Relaxed structures from a DFT study of these cases:
- a 2-atom In cluster on monolayer WSe2
- a single In adatom on monolayer WSe2
- a 3-atom In cluster on monolayer WSe2
- a 4-atom In cluster on monolayer WSe2
- a 5-atom In cluster on monolayer WSe2
- a 6-atom In cluster on monolayer WSe2

They can include metastable forms and reference structures, such as a clean host or a free molecule. Learned potentials proposed many of the starting structures, and made any amorphous part.

A slab (In3Se32W16, net moment 1 μB), relaxed in PBEsol:
51
Lattice="13.0828 0 0 6.5414 11.33 0 0 0 21.6103" pbc="T T F"
Se 3.26 3.78 1.939
Se 6.544 3.775 1.945
Se 9.82 3.78 1.95
Se 4.897 6.618 1.937
Se 1.639 0.941 1.964
Se 4.904 0.934 1.959
Se 8.177 0.937 1.957
Se 11.448 0.944 1.967
Se 13.081 3.775 1.969
Se 8.185 6.615 1.96
Se 11.448 6.612 1.953
Se 14.717 6.61 1.966
Se 6.545 9.441 1.965
Se 9.816 9.439 1.968
Se 13.081 9.439 1.952
Se 16.353 9.444 1.969
W 0.002 0 3.639
W 9.812 0.002 3.641
W 1.646 2.833 3.634
W 4.892 2.842 3.609
W 8.186 2.834 3.614
W 11.442 2.833 3.639
W 3.284 5.659 3.627
W 6.523 5.672 3.608
W 9.826 5.659 3.631
W 13.075 5.668 3.636
W 4.909 8.487 3.635
W 8.18 8.503 3.641
W 11.453 8.495 3.637
W 14.711 8.503 3.636
W 9.81 11.324 3.641
W 13.088 11.318 3.632
Se 1.637 0.947 5.313
Se 11.451 0.943 5.314
Se 4.906 0.965 5.298
Se 8.172 0.954 5.316
Se 3.28 3.777 5.311
Se 6.534 3.782 5.275
Se 9.804 3.777 5.321
Se 13.087 3.778 5.306
Se 4.912 6.6 5.312
Se 8.158 6.596 5.298
Se 11.442 6.607 5.322
Se 14.723 6.606 5.302
Se 6.538 9.441 5.311
Se 9.816 9.438 5.316
Se 13.083 9.446 5.324
Se 16.354 9.436 5.308
In 6.419 0.668 7.868
In 9.14 5.452 7.887
In 6.652 3.713 8.101

A slab (In3Se32W16, net moment 1 μB), relaxed in rev-vdW-DF2:
51
Lattice="13.2181 0 0 6.609 11.4472 0 0 0 21.8338" pbc="T T F"
Se 4.954 0.946 1.989
Se 8.264 0.948 1.987
Se 1.653 0.952 1.995
Se 11.567 0.953 1.997
Se 3.293 3.819 1.972
Se 6.612 3.814 1.975
Se 9.921 3.816 1.982
Se 13.216 3.814 1.998
Se 4.949 6.686 1.97
Se 8.268 6.683 1.989
Se 11.569 6.679 1.982
Se 14.87 6.678 1.994
Se 6.611 9.54 1.996
Se 9.916 9.538 1.992
Se 13.218 9.535 1.981
Se 16.522 9.542 1.997
W 4.943 2.872 3.648
W 6.59 5.732 3.647
W 0.002 0 3.679
W 9.914 0.002 3.679
W 1.66 2.863 3.674
W 8.271 2.862 3.656
W 11.562 2.861 3.679
W 3.316 5.719 3.666
W 9.927 5.718 3.666
W 13.213 5.726 3.673
W 4.958 8.577 3.674
W 8.266 8.593 3.677
W 11.569 8.584 3.671
W 14.865 8.589 3.673
W 9.909 11.439 3.677
W 13.225 11.435 3.667
Se 4.955 0.97 5.341
Se 6.602 3.821 5.321
Se 8.246 6.668 5.34
Se 1.655 0.956 5.36
Se 8.256 0.962 5.361
Se 11.568 0.953 5.363
Se 3.312 3.816 5.357
Se 9.907 3.817 5.366
Se 13.221 3.818 5.356
Se 4.961 6.671 5.358
Se 11.563 6.677 5.36
Se 14.875 6.675 5.351
Se 6.607 9.538 5.358
Se 9.918 9.536 5.364
Se 13.218 9.541 5.362
Se 16.522 9.535 5.356
In 6.406 0.673 8.036
In 9.207 5.585 8.057
In 6.69 3.772 8.218

A slab (In3Se32W16, net moment 3 μB), relaxed in PBEsol:
51
Lattice="13.0828 0 0 6.5414 11.33 0 0 0 21.6103" pbc="T T F"
Se 3.276 3.783 1.947
Se 1.634 0.938 1.952
Se 4.908 0.944 1.955
Se 8.179 0.943 1.956
Se 11.447 0.947 1.961
Se 6.544 3.779 1.96
Se 9.815 3.78 1.957
Se 13.076 3.776 1.962
Se 4.899 6.604 1.964
Se 8.177 6.606 1.969
Se 11.443 6.606 1.96
Se 14.722 6.608 1.959
Se 6.541 9.438 1.965
Se 9.809 9.441 1.956
Se 13.085 9.443 1.957
Se 16.357 9.447 1.961
W 3.271 -0.001 3.628
W 6.543 0.002 3.629
W 9.811 0.006 3.635
W 13.081 0.001 3.633
W 1.649 2.831 3.613
W 4.906 2.834 3.627
W 8.183 2.83 3.628
W 11.436 2.834 3.638
W 3.268 5.656 3.638
W 6.536 5.662 3.637
W 9.815 5.657 3.641
W 13.08 5.669 3.631
W 8.179 8.498 3.637
W 11.445 8.5 3.627
W 14.723 8.503 3.629
W 17.985 8.494 3.635
Se 1.639 0.947 5.296
Se 4.906 0.945 5.3
Se 8.175 0.947 5.306
Se 11.449 0.945 5.311
Se 3.266 3.77 5.314
Se 6.545 3.77 5.304
Se 9.815 3.776 5.324
Se 13.09 3.775 5.304
Se 4.898 6.604 5.32
Se 8.173 6.608 5.309
Se 11.447 6.611 5.312
Se 14.713 6.614 5.308
Se 6.54 9.441 5.306
Se 9.815 9.445 5.306
Se 13.082 9.445 5.3
Se 16.354 9.447 5.308
In 11.966 4.649 7.94
In 15.519 5.29 7.989
In 13.616 5.433 10.241

A slab (In3Se32W16, net moment 3 μB), relaxed in rev-vdW-DF2:
51
Lattice="13.2181 0 0 6.609 11.4472 0 0 0 21.8338" pbc="T T F"
Se 1.651 0.948 1.983
Se 4.959 0.954 1.986
Se 8.263 0.954 1.987
Se 11.566 0.957 1.992
Se 3.311 3.816 1.975
Se 6.611 3.816 1.989
Se 9.914 3.816 1.986
Se 13.213 3.813 1.989
Se 4.956 6.677 1.991
Se 8.26 6.675 1.996
Se 11.561 6.678 1.986
Se 14.873 6.682 1.986
Se 6.606 9.538 1.995
Se 9.912 9.538 1.988
Se 13.22 9.538 1.989
Se 16.524 9.542 1.992
W 3.306 -0.001 3.667
W 6.611 0.001 3.668
W 9.914 0.005 3.673
W 13.217 0.003 3.673
W 1.664 2.861 3.652
W 4.957 2.862 3.667
W 8.264 2.859 3.667
W 11.556 2.863 3.676
W 3.302 5.715 3.667
W 6.606 5.72 3.674
W 9.916 5.717 3.674
W 13.217 5.728 3.663
W 8.263 8.586 3.674
W 11.564 8.587 3.668
W 14.874 8.59 3.671
W 18.171 8.584 3.675
Se 1.657 0.959 5.346
Se 4.957 0.953 5.349
Se 14.867 6.677 5.349
Se 8.26 0.955 5.354
Se 11.566 0.957 5.359
Se 3.301 3.812 5.353
Se 6.61 3.811 5.353
Se 9.913 3.815 5.362
Se 13.227 3.819 5.351
Se 4.949 6.671 5.359
Se 8.261 6.676 5.355
Se 11.568 6.676 5.355
Se 6.609 9.54 5.354
Se 9.914 9.542 5.354
Se 13.216 9.542 5.351
Se 16.523 9.545 5.357
In 12.028 4.526 8.165
In 15.787 5.408 8.191
In 13.714 5.674 10.384

A slab (In4Se32W16), relaxed in r2SCAN+rVV10:
52
Lattice="13.1976 0 0 6.5988 11.4295 0 0 0 21.8" pbc="T T F"
Se 1.664 0.961 1.99
Se 4.954 0.956 2.008
Se 8.237 0.956 1.996
Se 11.539 0.961 1.973
Se 3.305 3.812 2.008
Se 6.599 3.81 2.011
Se 9.894 3.816 2.002
Se 13.203 3.821 1.993
Se 4.946 6.655 1.996
Se 8.251 6.66 2.002
Se 11.55 6.669 2.017
Se 14.847 6.668 2.016
Se 6.602 9.512 1.973
Se 9.91 9.523 1.993
Se 13.198 9.524 2.016
Se 16.49 9.521 2.003
W 9.891 0.014 3.649
W 4.957 8.559 3.649
W 19.788 11.425 3.617
W 6.599 0.001 3.676
W 4.947 2.856 3.675
W 8.251 2.851 3.67
W 11.554 2.865 3.651
W 14.839 2.868 3.662
W 3.301 5.714 3.676
W 6.594 5.72 3.67
W 9.895 5.713 3.673
W 13.197 5.709 3.678
W 8.259 8.574 3.651
W 11.542 8.575 3.678
W 14.843 8.569 3.68
W 9.903 11.417 3.662
Se 1.624 0.938 5.303
Se 11.564 0.94 5.308
Se 4.942 0.951 5.338
Se 8.257 0.95 5.338
Se 3.294 3.805 5.338
Se 6.603 3.812 5.336
Se 9.908 3.801 5.331
Se 13.194 3.798 5.34
Se 4.951 6.676 5.338
Se 8.246 6.679 5.332
Se 11.546 6.666 5.341
Se 14.849 6.664 5.343
Se 6.596 9.545 5.308
Se 9.886 9.527 5.34
Se 13.195 9.527 5.343
Se 16.516 9.536 5.312
In 1.469 0.848 8.234
In 11.742 1.576 8.19
In 7.231 9.382 8.19
In 17.546 10.134 8.173

A slab (In4Se32W16), relaxed in r2SCAN+rVV10:
52
Lattice="13.1976 0 0 6.5988 11.4295 0 0 0 21.8" pbc="T T F"
Se 1.637 0.96 1.989
Se 4.963 0.96 1.976
Se 8.252 0.955 2.002
Se 11.544 0.957 2.004
Se 3.302 3.817 2.001
Se 6.602 3.812 2.002
Se 9.899 3.81 2.011
Se 13.195 3.815 2.005
Se 4.949 6.667 2.008
Se 8.25 6.662 2.003
Se 11.551 6.662 2.004
Se 14.847 6.667 2.011
Se 6.59 9.52 1.988
Se 9.898 9.51 1.989
Se 13.205 9.523 2.002
Se 16.497 9.524 2.008
W 3.306 0.003 3.62
W 6.597 0.004 3.657
W 9.898 0 3.669
W 4.95 2.855 3.657
W 8.246 2.856 3.671
W 11.55 2.858 3.673
W 14.845 2.864 3.661
W 6.598 5.715 3.669
W 9.9 5.716 3.672
W 13.196 5.714 3.675
W 16.496 5.718 3.674
W 4.953 8.574 3.668
W 8.23 8.574 3.657
W 11.551 8.566 3.661
W 14.85 8.57 3.674
W 6.591 11.412 3.658
Se 1.669 0.937 5.308
Se 4.928 0.94 5.321
Se 11.554 0.949 5.333
Se 8.245 0.951 5.332
Se 3.303 3.803 5.328
Se 6.595 3.808 5.332
Se 9.898 3.81 5.337
Se 13.202 3.806 5.338
Se 4.953 6.67 5.337
Se 8.249 6.674 5.332
Se 11.546 6.672 5.338
Se 14.848 6.668 5.34
Se 6.602 9.526 5.34
Se 9.894 9.548 5.307
Se 13.193 9.531 5.327
Se 16.502 9.526 5.337
In 4.024 2.1 8.147
In 12.079 10.937 8.148
In 1.411 0.645 8.194
In 9.477 9.468 8.193

A slab (In4Se32W16), relaxed in r2SCAN+rVV10:
52
Lattice="13.1976 0 0 6.5988 11.4295 0 0 0 21.8" pbc="T T F"
Se 8.247 0.95 1.998
Se 11.549 0.947 2.003
Se 1.655 0.955 1.999
Se 4.939 0.955 1.99
Se 3.297 3.813 2.011
Se 6.593 3.816 1.995
Se 9.9 3.811 2.006
Se 13.207 3.814 1.997
Se 4.948 6.675 2.016
Se 8.248 6.666 1.996
Se 11.552 6.67 2.002
Se 14.85 6.665 2.011
Se 6.596 9.514 1.984
Se 9.903 9.526 2
Se 13.193 9.515 1.982
Se 16.506 9.519 2.008
W 13.179 11.411 3.645
W 3.3 0.001 3.665
W 4.955 2.856 3.662
W 8.228 2.86 3.656
W 11.568 2.861 3.658
W 14.838 2.857 3.671
W 3.3 5.716 3.675
W 6.601 5.714 3.669
W 9.898 5.729 3.663
W 13.194 5.711 3.671
W 4.96 8.585 3.679
W 8.243 8.571 3.654
W 11.556 8.575 3.666
W 14.839 8.584 3.658
W 6.608 11.404 3.652
W 16.493 11.416 3.665
Se 1.644 0.943 5.33
Se 4.957 0.947 5.328
Se 8.235 0.948 5.31
Se 11.553 0.948 5.322
Se 3.302 3.804 5.331
Se 6.596 3.811 5.338
Se 9.901 3.805 5.305
Se 13.198 3.81 5.342
Se 4.953 6.671 5.336
Se 8.25 6.675 5.329
Se 11.548 6.673 5.332
Se 14.845 6.678 5.328
Se 6.609 9.529 5.337
Se 9.897 9.522 5.325
Se 13.202 9.535 5.337
Se 16.492 9.535 5.363
In 9.894 2.401 7.98
In 7.426 0.292 8.084
In 18.239 11.129 8.065
In 9.613 0.898 10.251

A slab (In4Se32W16), relaxed in r2SCAN+rVV10:
52
Lattice="13.1976 0 0 6.5988 11.4295 0 0 0 21.8" pbc="T T F"
Se 8.254 0.95 1.999
Se 1.651 0.957 2.008
Se 4.948 0.958 1.994
Se 11.55 0.957 2.016
Se 3.297 3.813 2.012
Se 6.597 3.808 2.002
Se 9.899 3.8 1.987
Se 13.198 3.809 1.999
Se 4.948 6.667 2.004
Se 8.241 6.664 1.993
Se 11.552 6.654 1.99
Se 14.845 6.67 2
Se 6.598 9.528 2.001
Se 9.893 9.531 2.003
Se 13.209 9.528 1.996
Se 16.504 9.526 1.982
W 11.553 8.562 3.633
W 3.305 0.015 3.668
W 6.591 0.011 3.662
W 4.948 2.852 3.669
W 8.252 2.854 3.659
W 11.546 2.872 3.673
W 14.839 2.857 3.67
W 6.598 5.712 3.666
W 9.888 5.699 3.651
W 13.193 5.703 3.666
W 16.493 5.721 3.669
W 8.237 8.563 3.662
W 14.869 8.583 3.66
W 18.141 8.576 3.661
W 6.604 11.424 3.672
W 16.49 11.416 3.664
Se 1.651 0.956 5.338
Se 4.954 0.952 5.342
Se 8.246 0.953 5.335
Se 11.544 0.954 5.329
Se 3.298 3.814 5.332
Se 6.603 3.806 5.331
Se 9.897 3.816 5.336
Se 13.195 3.818 5.349
Se 4.95 6.67 5.332
Se 8.252 6.661 5.328
Se 11.544 6.661 5.315
Se 14.848 6.682 5.341
Se 6.594 9.519 5.335
Se 9.908 9.516 5.305
Se 13.203 9.522 5.321
Se 16.497 9.524 5.341
In 10.96 9.03 8.019
In 14.18 9.034 8.108
In 11.332 5.818 8.165
In 12.098 8.021 10.294

A slab (In4Se32W16), relaxed in r2SCAN+rVV10:
52
Lattice="13.1976 0 0 6.5988 11.4295 0 0 0 21.8" pbc="T T F"
Se 4.948 0.942 1.998
Se 8.249 0.946 2
Se 1.65 0.954 2.012
Se 11.55 0.953 2.011
Se 3.293 3.806 2.004
Se 6.601 3.795 1.976
Se 9.91 3.806 1.99
Se 13.199 3.81 2.012
Se 4.937 6.676 1.976
Se 8.262 6.675 1.991
Se 11.552 6.67 2.007
Se 14.838 6.671 1.998
Se 6.602 9.536 1.991
Se 9.902 9.527 2.007
Se 13.196 9.524 2.01
Se 16.492 9.528 2
W 6.591 5.71 3.618
W 3.301 0.001 3.675
W 6.596 0.003 3.671
W 9.897 -0.001 3.67
W 4.957 2.845 3.654
W 8.261 2.86 3.652
W 11.545 2.86 3.674
W 14.842 2.854 3.678
W 9.905 5.7 3.661
W 13.199 5.716 3.675
W 16.491 5.727 3.654
W 4.958 8.581 3.652
W 8.239 8.585 3.662
W 11.546 8.571 3.675
W 14.848 8.568 3.671
W 6.6 11.426 3.674
Se 1.65 0.949 5.344
Se 4.952 0.958 5.339
Se 8.248 0.963 5.332
Se 11.546 0.951 5.338
Se 3.313 3.818 5.317
Se 6.598 3.829 5.308
Se 9.89 3.81 5.34
Se 13.194 3.812 5.344
Se 4.965 6.657 5.308
Se 8.222 6.652 5.306
Se 11.541 6.664 5.339
Se 14.853 6.667 5.339
Se 6.595 9.517 5.34
Se 9.892 9.52 5.339
Se 13.2 9.526 5.34
Se 16.505 9.519 5.332
In 7.328 3.741 8.179
In 4.46 4.489 8.184
In 8.189 6.617 8.214
In 5.275 7.34 8.181

A slab (In4Se32W16), relaxed in r2SCAN+rVV10:
52
Lattice="13.1976 0 0 6.5988 11.4295 0 0 0 21.8" pbc="T T F"
Se 1.662 0.96 1.993
Se 4.952 0.954 2.007
Se 8.238 0.957 1.996
Se 11.537 0.962 1.976
Se 3.303 3.812 2.007
Se 6.597 3.808 2.009
Se 9.893 3.813 1.999
Se 13.2 3.822 1.991
Se 4.948 6.656 1.996
Se 8.248 6.661 1.999
Se 11.549 6.668 2.009
Se 14.849 6.669 2.01
Se 6.601 9.51 1.976
Se 9.91 9.521 1.991
Se 13.199 9.525 2.01
Se 16.49 9.521 2.004
W 19.787 11.424 3.621
W 6.601 0.001 3.675
W 9.892 0.015 3.653
W 4.947 2.856 3.675
W 8.25 2.854 3.671
W 11.557 2.867 3.652
W 14.838 2.871 3.664
W 3.302 5.716 3.675
W 6.596 5.718 3.671
W 9.897 5.714 3.67
W 13.2 5.712 3.673
W 4.958 8.559 3.653
W 8.262 8.575 3.652
W 11.547 8.575 3.673
W 14.842 8.569 3.678
W 9.905 11.414 3.663
Se 1.623 0.937 5.307
Se 4.943 0.949 5.34
Se 11.561 0.943 5.31
Se 8.254 0.953 5.339
Se 3.294 3.806 5.34
Se 6.601 3.811 5.34
Se 9.906 3.805 5.332
Se 13.193 3.805 5.34
Se 4.952 6.672 5.339
Se 8.248 6.676 5.332
Se 11.546 6.666 5.338
Se 14.848 6.664 5.344
Se 6.598 9.54 5.309
Se 9.892 9.523 5.34
Se 13.195 9.527 5.344
Se 16.511 9.533 5.316
In 1.516 0.874 8.227
In 11.792 1.587 8.19
In 7.268 9.418 8.19
In 17.587 10.156 8.176

A slab (In4Se32W16), relaxed in r2SCAN+rVV10:
52
Lattice="13.1976 0 0 6.5988 11.4295 0 0 0 21.8" pbc="T T F"
Se 1.658 0.957 1.982
Se 4.947 0.953 2.001
Se 8.248 0.954 2.005
Se 11.554 0.952 1.995
Se 3.296 3.81 2.01
Se 6.59 3.815 1.993
Se 9.903 3.814 2.001
Se 13.202 3.815 2.002
Se 4.949 6.666 2.008
Se 8.247 6.668 1.998
Se 11.554 6.672 1.982
Se 14.844 6.663 2.011
Se 6.6 9.518 1.99
Se 9.896 9.525 2.001
Se 13.198 9.525 1.998
Se 16.496 9.513 1.992
W 6.622 11.425 3.648
W 3.293 0.006 3.664
W 1.642 2.846 3.665
W 4.953 2.857 3.67
W 8.233 2.875 3.656
W 11.561 2.861 3.663
W 3.299 5.714 3.673
W 6.602 5.708 3.669
W 9.915 5.736 3.655
W 13.179 5.717 3.67
W 8.245 8.572 3.665
W 11.552 8.565 3.659
W 14.846 8.575 3.669
W 18.145 8.579 3.664
W 13.188 11.424 3.665
W 16.506 11.408 3.653
Se 1.641 0.949 5.34
Se 11.554 0.946 5.314
Se 4.942 0.95 5.334
Se 8.258 0.958 5.305
Se 3.294 3.804 5.331
Se 6.597 3.809 5.344
Se 9.901 3.813 5.322
Se 4.954 6.672 5.333
Se 8.258 6.667 5.333
Se 11.544 6.668 5.341
Se 14.84 6.666 5.333
Se 6.601 9.535 5.333
Se 9.898 9.524 5.327
Se 13.192 9.521 5.333
Se 16.496 9.522 5.34
Se 13.187 3.806 5.364
In 9.488 1.631 7.977
In 12.566 0.612 8.093
In 10.77 4.568 8.088
In 10.88 2.232 10.249

A slab (In4Se32W16), relaxed in r2SCAN+rVV10:
52
Lattice="13.1976 0 0 6.5988 11.4295 0 0 0 21.8" pbc="T T F"
Se 1.646 0.955 2.003
Se 4.948 0.96 1.992
Se 8.256 0.952 1.996
Se 11.546 0.954 2.017
Se 3.296 3.812 2.005
Se 6.599 3.81 2.002
Se 9.902 3.802 1.994
Se 13.197 3.805 2
Se 4.946 6.669 2.005
Se 8.241 6.664 1.992
Se 11.549 6.655 1.99
Se 14.848 6.666 1.999
Se 6.595 9.527 2.002
Se 9.89 9.53 1.997
Se 13.208 9.531 1.992
Se 16.503 9.528 1.996
W 11.555 8.567 3.631
W 3.304 0.016 3.663
W 6.599 0.013 3.657
W 4.948 2.856 3.666
W 8.253 2.855 3.66
W 11.548 2.867 3.676
W 14.844 2.857 3.669
W 6.599 5.715 3.666
W 9.888 5.705 3.655
W 13.197 5.704 3.666
W 16.495 5.716 3.669
W 8.237 8.561 3.662
W 14.86 8.578 3.663
W 18.145 8.575 3.668
W 6.603 11.426 3.673
W 16.489 11.422 3.675
Se 1.652 0.955 5.338
Se 4.954 0.954 5.335
Se 8.242 0.954 5.338
Se 11.546 0.953 5.337
Se 3.3 3.81 5.334
Se 6.601 3.808 5.329
Se 9.894 3.816 5.338
Se 13.198 3.814 5.345
Se 4.949 6.666 5.334
Se 8.25 6.662 5.333
Se 11.547 6.664 5.314
Se 14.846 6.671 5.336
Se 6.598 9.521 5.338
Se 9.908 9.519 5.297
Se 13.201 9.526 5.315
Se 16.493 9.522 5.344
In 10.869 9.012 8.034
In 11.568 5.896 8.186
In 13.963 9.761 8.168
In 12.138 8.216 10.299

A slab (In4Se32W16), relaxed in PBEsol:
52
Lattice="13.0828 0 0 6.5414 11.33 0 0 0 21.6103" pbc="T T F"
Se 6.543 3.761 1.933
Se 9.824 3.773 1.948
Se 4.894 6.618 1.932
Se 8.193 6.619 1.948
Se 6.544 9.454 1.948
Se 1.635 0.945 1.974
Se 4.904 0.933 1.958
Se 8.176 0.937 1.96
Se 11.448 0.945 1.973
Se 3.263 3.772 1.966
Se 13.084 3.776 1.974
Se 11.453 6.612 1.966
Se 14.708 6.613 1.958
Se 9.817 9.445 1.966
Se 13.083 9.442 1.97
Se 16.348 9.445 1.96
W 3.273 0 3.644
W 6.538 0.004 3.64
W 4.916 2.822 3.622
W 8.188 2.837 3.619
W 11.442 2.836 3.643
W 14.713 2.829 3.65
W 9.818 5.65 3.628
W 6.534 5.661 3.583
W 13.084 5.666 3.644
W 16.349 5.679 3.622
W 4.916 8.504 3.619
W 8.167 8.511 3.628
W 11.446 8.497 3.643
W 14.72 8.493 3.64
W 6.542 11.324 3.643
W 16.351 11.328 3.64
Se 1.634 0.938 5.319
Se 11.445 0.943 5.313
Se 4.909 0.952 5.316
Se 8.175 0.959 5.309
Se 3.288 3.787 5.297
Se 6.54 3.803 5.286
Se 9.797 3.779 5.32
Se 13.077 3.779 5.319
Se 4.928 6.595 5.287
Se 8.149 6.593 5.28
Se 11.438 6.607 5.314
Se 14.726 6.608 5.316
Se 6.536 9.427 5.32
Se 9.806 9.435 5.314
Se 13.086 9.443 5.315
Se 16.365 9.433 5.309
In 4.497 4.494 8.046
In 7.354 3.741 8.093
In 8.197 6.609 8.147
In 5.298 7.338 8.093

A slab (In4Se32W16), relaxed in rev-vdW-DF2:
52
Lattice="13.2181 0 0 6.609 11.4472 0 0 0 21.8338" pbc="T T F"
Se 4.955 0.944 1.987
Se 8.261 0.946 1.989
Se 1.652 0.954 2.001
Se 11.567 0.955 2
Se 3.298 3.812 1.995
Se 6.611 3.803 1.965
Se 9.926 3.811 1.978
Se 13.219 3.815 2.001
Se 4.947 6.685 1.965
Se 8.274 6.685 1.98
Se 11.571 6.681 1.995
Se 14.861 6.681 1.987
Se 9.919 9.542 1.995
Se 13.217 9.539 2
Se 16.516 9.543 1.989
Se 6.612 9.552 1.979
W 6.601 5.719 3.626
W 3.306 0.001 3.681
W 6.606 0.003 3.677
W 9.912 -0.001 3.677
W 4.966 2.851 3.66
W 8.273 2.866 3.656
W 11.563 2.864 3.68
W 14.864 2.858 3.683
W 9.921 5.709 3.665
W 13.22 5.724 3.681
W 16.517 5.737 3.66
W 4.966 8.593 3.656
W 8.252 8.599 3.665
W 11.564 8.584 3.681
W 14.871 8.581 3.677
W 6.61 11.443 3.681
Se 3.318 3.824 5.34
Se 6.608 3.836 5.334
Se 4.974 6.667 5.334
Se 8.236 6.663 5.329
Se 1.652 0.951 5.366
Se 4.959 0.96 5.361
Se 8.261 0.966 5.353
Se 11.563 0.953 5.361
Se 9.903 3.817 5.361
Se 13.215 3.817 5.366
Se 11.558 6.674 5.361
Se 14.877 6.677 5.362
Se 6.605 9.53 5.361
Se 9.906 9.534 5.361
Se 13.221 9.541 5.363
Se 16.533 9.533 5.353
In 7.465 3.762 8.221
In 4.534 4.527 8.229
In 5.343 7.447 8.221
In 8.318 6.707 8.265

A slab (In4Se32W16), relaxed in PBEsol:
52
Lattice="13.0828 0 0 6.5414 11.33 0 0 0 21.6103" pbc="T T F"
Se 1.641 0.946 1.94
Se 11.452 6.613 1.939
Se 4.904 0.946 1.961
Se 8.177 0.948 1.965
Se 11.456 0.944 1.956
Se 3.269 3.778 1.97
Se 6.534 3.781 1.955
Se 9.816 3.781 1.963
Se 13.087 3.782 1.959
Se 4.907 6.608 1.969
Se 8.176 6.609 1.959
Se 14.717 6.605 1.971
Se 6.543 9.439 1.95
Se 9.811 9.443 1.962
Se 13.084 9.442 1.957
Se 16.351 9.429 1.951
W 3.262 0.008 3.631
W 4.91 2.831 3.638
W 8.162 2.849 3.628
W 11.463 2.838 3.63
W 14.708 2.819 3.629
W 3.271 5.665 3.642
W 6.546 5.658 3.638
W 9.83 5.687 3.624
W 13.062 5.666 3.635
W 8.172 8.498 3.631
W 11.452 8.488 3.626
W 14.715 8.5 3.637
W 17.988 8.507 3.632
W 6.568 11.326 3.619
W 13.073 11.325 3.632
W 16.36 11.309 3.62
Se 1.624 0.944 5.322
Se 4.899 0.941 5.309
Se 8.186 0.947 5.284
Se 11.45 0.94 5.288
Se 3.263 3.77 5.304
Se 6.538 3.777 5.32
Se 9.817 3.778 5.298
Se 13.072 3.773 5.345
Se 4.912 6.615 5.308
Se 8.188 6.61 5.309
Se 11.446 6.604 5.324
Se 14.709 6.606 5.306
Se 9.813 9.441 5.3
Se 13.075 9.438 5.308
Se 16.352 9.44 5.315
Se 6.544 9.453 5.314
In 9.535 1.664 7.857
In 12.589 0.641 7.971
In 10.821 4.584 7.953
In 10.935 2.276 10.129

A slab (In4Se32W16), relaxed in rev-vdW-DF2:
52
Lattice="13.2181 0 0 6.609 11.4472 0 0 0 21.8338" pbc="T T F"
Se 1.659 0.955 1.972
Se 4.955 0.955 1.99
Se 8.261 0.954 1.994
Se 11.573 0.951 1.986
Se 3.304 3.817 1.999
Se 6.601 3.82 1.983
Se 9.917 3.823 1.991
Se 13.223 3.823 1.988
Se 4.957 6.676 1.997
Se 8.262 6.678 1.989
Se 11.57 6.68 1.972
Se 14.867 6.673 2
Se 6.612 9.536 1.982
Se 9.911 9.54 1.991
Se 13.219 9.54 1.987
Se 16.521 9.529 1.981
W 3.298 0.007 3.67
W 14.861 2.849 3.667
W 4.961 2.86 3.676
W 8.247 2.878 3.662
W 11.581 2.867 3.665
W 3.304 5.723 3.678
W 6.613 5.717 3.675
W 9.93 5.744 3.665
W 13.199 5.725 3.675
W 8.257 8.585 3.671
W 11.57 8.578 3.664
W 14.869 8.589 3.674
W 18.173 8.593 3.669
W 6.633 11.444 3.658
W 13.207 11.441 3.671
W 16.53 11.427 3.66
Se 8.267 0.957 5.326
Se 11.569 0.952 5.338
Se 9.918 3.814 5.344
Se 9.915 9.539 5.349
Se 1.645 0.954 5.363
Se 4.951 0.952 5.356
Se 3.297 3.81 5.351
Se 6.608 3.816 5.365
Se 13.208 3.81 5.384
Se 4.961 6.682 5.355
Se 8.269 6.678 5.356
Se 11.565 6.679 5.364
Se 14.864 6.676 5.353
Se 6.611 9.547 5.357
Se 13.213 9.535 5.355
Se 16.522 9.537 5.361
In 12.689 0.616 8.146
In 9.542 1.647 8.057
In 10.787 4.685 8.151
In 10.97 2.285 10.359

A slab (In5Se32W16, net moment 1 μB), relaxed in r2SCAN+rVV10:
53
Lattice="13.1976 0 0 6.5988 11.4295 0 0 0 21.8" pbc="T T F"
Se 4.955 0.945 1.998
Se 1.647 0.952 1.977
Se 8.251 0.955 2.001
Se 11.545 0.952 2.005
Se 3.293 3.817 1.993
Se 6.614 3.816 1.997
Se 9.896 3.809 2.009
Se 13.199 3.808 2.001
Se 4.952 6.669 2.004
Se 8.249 6.665 2.012
Se 11.541 6.669 2.001
Se 14.849 6.679 1.992
Se 6.597 9.52 2.001
Se 9.899 9.516 1.997
Se 13.197 9.522 2.002
Se 16.496 9.525 2.004
W 4.961 2.866 3.647
W 9.882 11.425 3.649
W 1.649 2.84 3.656
W 8.245 2.855 3.676
W 11.544 2.861 3.669
W 6.596 5.71 3.673
W 9.901 5.711 3.675
W 13.202 5.729 3.654
W 16.486 5.728 3.659
W 8.247 8.574 3.67
W 11.547 8.57 3.668
W 14.846 8.573 3.668
W 18.144 8.573 3.67
W 6.609 11.426 3.657
W 13.209 11.423 3.663
W 16.489 11.425 3.666
Se 1.656 0.949 5.324
Se 8.246 0.949 5.342
Se 11.553 0.95 5.323
Se 4.945 0.958 5.303
Se 3.304 3.808 5.303
Se 6.594 3.809 5.34
Se 9.898 3.809 5.343
Se 13.206 3.811 5.324
Se 4.944 6.667 5.334
Se 8.248 6.669 5.335
Se 11.555 6.665 5.336
Se 14.842 6.67 5.337
Se 6.599 9.526 5.336
Se 9.898 9.528 5.335
Se 13.197 9.525 5.338
Se 16.494 9.524 5.337
In 3.177 3.774 8.241
In 5.265 0.738 8.299
In 2.224 0.966 8.28
In 12.547 1.445 8.333
In 13.506 4.241 8.293
